Relaxed structures: Im-3m Na(110) on R-3m KErS2(0001)

9 cells of Na(110) on 8 of KErS2(0001), with [1-13] along [1-100]; the film is strained by +1.2% and −2.7% in the plane and +0.5% along its normal. The learned potential PET-MAD placed the film on the substrate, for up to three pairs of terminations. DFT then relaxed up to 6 Å on each side of the interface, with the rest of the substrate held and the rest of the film rigid, and the same atoms of each slab alone.

The interface (Er24K24Na36S48), relaxed in r2SCAN+rVV10:
132
Lattice="-5.9693 -3.4464 0 7.9591 -13.7855 0 0 0 48" pbc="T T F"
K 3.957 -13.8 7.249
K 1.967 -10.354 7.249
K -0.023 -6.907 7.249
K -2.013 -3.461 7.249
S 1.99 -14.932 9.14
S 0.001 -11.486 9.14
S 3.976 -11.489 9.107
S -1.989 -8.04 9.14
S 1.986 -8.043 9.107
S -3.979 -4.593 9.14
S -0.004 -4.596 9.107
S -1.993 -1.15 9.107
Er 1.97 -12.648 10.643
Er 5.983 -12.631 10.604
Er -0.019 -9.201 10.643
Er 3.993 -9.185 10.604
Er -2.009 -5.755 10.643
Er 2.003 -5.739 10.604
Er -3.999 -2.308 10.643
Er 0.013 -2.292 10.604
S 3.992 -13.776 12.13
S 2.003 -10.33 12.13
S 5.955 -10.346 12.132
S 0.013 -6.884 12.13
S 3.966 -6.9 12.132
S 1.976 -3.453 12.132
S -1.977 -3.437 12.13
S -0.014 -0.007 12.132
K 1.99 -14.934 14.269
K 0 -11.488 14.269
K 3.979 -11.488 14.269
K -1.99 -8.042 14.269
K 1.99 -8.042 14.269
K -3.98 -4.595 14.269
K 0 -4.595 14.269
K -1.99 -1.149 14.269
S 1.99 -12.637 16.434
S 5.969 -12.637 16.434
S 0 -9.19 16.434
S 3.98 -9.19 16.434
S -1.99 -5.744 16.434
S 1.99 -5.744 16.434
S -3.98 -2.298 16.434
S 0 -2.298 16.434
Er 3.98 -13.786 17.902
Er 1.99 -10.339 17.902
Er 5.969 -10.339 17.902
Er 0 -6.893 17.902
Er 3.979 -6.893 17.902
Er -1.99 -3.446 17.902
Er 1.99 -3.446 17.902
Er 0 0 17.902
S 1.99 -14.934 19.37
S 0 -11.488 19.37
S 3.979 -11.488 19.37
S -1.99 -8.042 19.37
S 1.99 -8.042 19.37
S -3.98 -4.595 19.37
S 0 -4.595 19.37
S -1.99 -1.149 19.37
K 1.99 -12.637 21.535
K 5.969 -12.637 21.535
K 0 -9.19 21.535
K 3.98 -9.19 21.535
K -1.99 -5.744 21.535
K 1.99 -5.744 21.535
K -3.98 -2.298 21.535
K 0 -2.298 21.535
S 0.006 -13.769 23.697
S 3.968 -13.772 23.695
S 7.95 -13.771 23.687
S -1.991 -10.335 23.684
S 1.985 -10.338 23.693
S -3.98 -6.879 23.68
S -0.016 -6.897 23.681
S -2.013 -3.44 23.684
Er 1.999 -14.956 25.143
Er 3.985 -11.47 25.119
Er -0.026 -11.445 25.14
Er -2.028 -8.032 25.184
Er 1.971 -7.992 25.152
Er -4.005 -4.612 25.187
Er 0.006 -4.577 25.157
Er -1.97 -1.168 25.157
S 3.971 -16.07 26.613
S 5.959 -12.602 26.635
S -0.006 -9.179 26.613
S 3.987 -9.189 26.631
S -1.996 -5.735 26.614
S 1.978 -5.742 26.604
S -0.02 -2.289 26.613
S 1.986 -12.623 26.665
Na -0.01 -13.763 28.061
K 4.027 -13.846 28.592
K 1.946 -10.251 28.58
K -0.01 -6.861 28.558
K -2.009 -3.462 28.56
Na -0.162 -1.676 31.928
Na 6.27 -11.938 31.963
Na -0.987 -9.118 32.055
Na 2.476 -12.31 32.215
Na 2.73 -8.665 32.212
Na -2.45 -5.511 32.181
Na 1.184 -5.245 32.161
Na 4.123 -15.694 32.271
Na 5.49 -13.831 34.95
Na 0.864 -10.577 34.944
Na 4.442 -10.383 34.883
Na -0.214 -7.085 34.931
Na -1.336 -3.541 34.911
Na -4.909 -3.703 35.022
Na 1.997 -14.098 35.116
Na -3.768 -7.027 35.068
Na 3.287 -6.921 35.132
Na 4.288 -15.655 38.016
Na -0.355 -12.209 38.016
Na 3.182 -12.209 38.016
Na 6.72 -12.209 38.016
Na -1.46 -8.763 38.016
Na 2.077 -8.763 38.016
Na -2.566 -5.316 38.016
Na 0.972 -5.316 38.016
Na -0.134 -1.87 38.016
Na 1.967 -13.928 40.985
Na 5.504 -13.928 40.985
Na 0.861 -10.482 40.985
Na 4.399 -10.482 40.985
Na -3.782 -7.035 40.985
Na -0.244 -7.035 40.985
Na 3.293 -7.035 40.985
Na -4.887 -3.589 40.985
Na -1.35 -3.589 40.985

The strained slab of Im-3m Na(110) alone (Na36), relaxed in r2SCAN+rVV10:
36
Lattice="-5.9693 -3.4464 0 7.9591 -13.7855 0 0 0 22.4" pbc="T T F"
Na 4.245 -15.617 6.797
Na -0.395 -12.177 6.8
Na 3.122 -12.184 6.789
Na 6.664 -12.175 6.809
Na -1.503 -8.735 6.812
Na 2.033 -8.714 6.8
Na -2.606 -5.285 6.814
Na 0.931 -5.268 6.837
Na -0.177 -1.827 6.805
Na 1.952 -13.906 9.706
Na 5.463 -13.93 9.714
Na 0.821 -10.465 9.713
Na 4.37 -10.468 9.699
Na -3.814 -7.011 9.722
Na -0.267 -7.015 9.721
Na 3.268 -7.018 9.7
Na -4.943 -3.552 9.699
Na -1.385 -3.581 9.706
Na 4.252 -15.639 12.705
Na -0.391 -12.193 12.705
Na 3.147 -12.193 12.705
Na 6.684 -12.193 12.705
Na -1.496 -8.747 12.705
Na 2.041 -8.747 12.705
Na -2.602 -5.3 12.705
Na 0.936 -5.3 12.705
Na -0.17 -1.854 12.705
Na 1.931 -13.912 15.675
Na 5.468 -13.912 15.675
Na 0.825 -10.466 15.675
Na 4.363 -10.466 15.675
Na -3.817 -7.019 15.675
Na -0.28 -7.019 15.675
Na 3.257 -7.019 15.675
Na -4.923 -3.573 15.675
Na -1.385 -3.573 15.675
